Relaxed point defects in Sc3Cu5 (P4/mmm)

Each is one defect in a periodic cell, named by the atoms that it adds and removes. Nearby atoms may have rearranged, and its site needn't be the most stable one. Unless it was free, the lattice is the bulk crystal's, which may come from another functional.

One Sc vacancy (Cu45Sc26), relaxed in PBEsol:
71
Lattice="9.7117 0 0 0 9.7117 0 0 0 11.4882" pbc="T T T"
Sc 6.474 0.004 0.015
Sc 6.474 3.233 0.015
Sc 0.004 6.474 0.015
Sc 3.233 6.474 0.015
Sc 6.474 6.474 0.004
Cu 4.845 1.619 1.478
Cu 8.104 1.619 1.478
Cu 1.619 4.845 1.478
Cu 4.842 4.842 1.467
Cu 8.106 4.842 1.467
Cu 1.619 8.104 1.478
Cu 4.842 8.106 1.467
Cu 8.106 8.106 1.467
Cu 1.619 1.619 1.684
Cu 0.004 0.004 2.662
Cu 3.233 0.004 2.662
Cu 6.474 0.053 2.717
Cu 0.004 3.233 2.662
Cu 3.233 3.233 2.662
Cu 6.474 3.184 2.717
Cu 0.053 6.474 2.717
Cu 3.184 6.474 2.717
Cu 6.474 6.474 2.65
Sc 4.863 4.863 4.15
Sc 8.085 4.863 4.15
Sc 4.863 8.085 4.15
Sc 8.085 8.085 4.15
Sc 4.768 1.619 4.186
Sc 8.181 1.619 4.186
Sc 1.619 4.768 4.186
Sc 1.619 8.181 4.186
Cu 6.474 0.021 5.701
Cu 6.474 3.216 5.701
Cu 0.021 6.474 5.701
Cu 3.216 6.474 5.701
Cu 6.474 6.474 5.727
Cu 3.368 3.368 5.823
Cu 9.581 3.368 5.823
Cu 3.368 9.581 5.823
Cu 9.581 9.581 5.823
Sc 1.619 1.619 7.032
Sc 4.876 1.619 7.335
Sc 8.073 1.619 7.335
Sc 1.619 4.876 7.335
Sc 4.874 4.874 7.339
Sc 8.075 4.874 7.339
Sc 1.619 8.073 7.335
Sc 4.874 8.075 7.339
Sc 8.075 8.075 7.339
Cu 0.025 0.025 8.755
Cu 3.212 0.025 8.755
Cu 0.025 3.212 8.755
Cu 3.212 3.212 8.755
Cu 6.474 3.248 8.832
Cu 3.248 6.474 8.832
Cu 9.701 6.474 8.832
Cu 6.474 9.701 8.832
Cu 6.474 6.474 8.857
Cu 1.619 1.619 9.855
Cu 4.854 1.619 10.027
Cu 8.095 1.619 10.027
Cu 4.829 4.829 10.034
Cu 8.12 4.829 10.034
Cu 1.619 4.854 10.027
Cu 1.619 8.095 10.027
Cu 4.829 8.12 10.034
Cu 8.12 8.12 10.034
Sc 0.031 0.031 11.482
Sc 3.207 0.031 11.482
Sc 0.031 3.207 11.482
Sc 3.207 3.207 11.482

One Cu vacancy (Cu44Sc27), relaxed in PBEsol:
71
Lattice="9.7117 0 0 0 9.7117 0 0 0 11.4882" pbc="T T T"
Sc 3.239 0 0.001
Sc 6.472 0 0.001
Sc 0 3.239 0.001
Sc 0 6.472 0.001
Sc 0 0 0.177
Cu 4.856 1.633 1.465
Cu 1.671 1.671 1.465
Cu 8.041 1.671 1.465
Cu 1.633 4.856 1.465
Cu 4.856 4.856 1.477
Cu 8.079 4.856 1.465
Cu 1.671 8.041 1.465
Cu 8.041 8.041 1.465
Cu 4.856 8.079 1.465
Cu 3.257 0 2.666
Cu 6.455 0 2.666
Cu 0 3.257 2.666
Cu 3.253 3.253 2.699
Cu 6.459 3.253 2.699
Cu 0 6.455 2.666
Cu 3.253 6.459 2.699
Cu 6.459 6.459 2.699
Sc 1.599 1.599 4.134
Sc 8.113 1.599 4.134
Sc 1.599 8.113 4.134
Sc 8.113 8.113 4.134
Sc 4.856 1.617 4.167
Sc 1.617 4.856 4.167
Sc 4.856 4.856 4.193
Sc 8.095 4.856 4.167
Sc 4.856 8.095 4.167
Cu 3.215 0 5.724
Cu 6.496 0 5.724
Cu 0 3.215 5.724
Cu 3.203 3.203 5.717
Cu 6.509 3.203 5.717
Cu 0 6.496 5.724
Cu 3.203 6.509 5.717
Cu 6.509 6.509 5.717
Cu 0 0 5.845
Sc 1.617 1.617 7.324
Sc 4.856 1.616 7.311
Sc 8.095 1.617 7.324
Sc 1.616 4.856 7.311
Sc 4.856 4.856 7.31
Sc 8.095 4.856 7.311
Sc 1.617 8.095 7.324
Sc 4.856 8.095 7.311
Sc 8.095 8.095 7.324
Cu 3.241 0 8.809
Cu 6.471 0 8.809
Cu 0 3.241 8.809
Cu 3.23 3.23 8.805
Cu 6.482 3.23 8.805
Cu 0 6.471 8.809
Cu 3.23 6.482 8.805
Cu 6.482 6.482 8.805
Cu 0 0 8.85
Cu 1.592 1.592 10.044
Cu 4.856 1.622 10.009
Cu 8.119 1.592 10.044
Cu 1.622 4.856 10.009
Cu 4.856 4.856 9.994
Cu 8.09 4.856 10.009
Cu 1.592 8.119 10.044
Cu 4.856 8.09 10.009
Cu 8.119 8.119 10.044
Sc 3.245 3.245 11.477
Sc 6.467 3.245 11.477
Sc 3.245 6.467 11.477
Sc 6.467 6.467 11.477
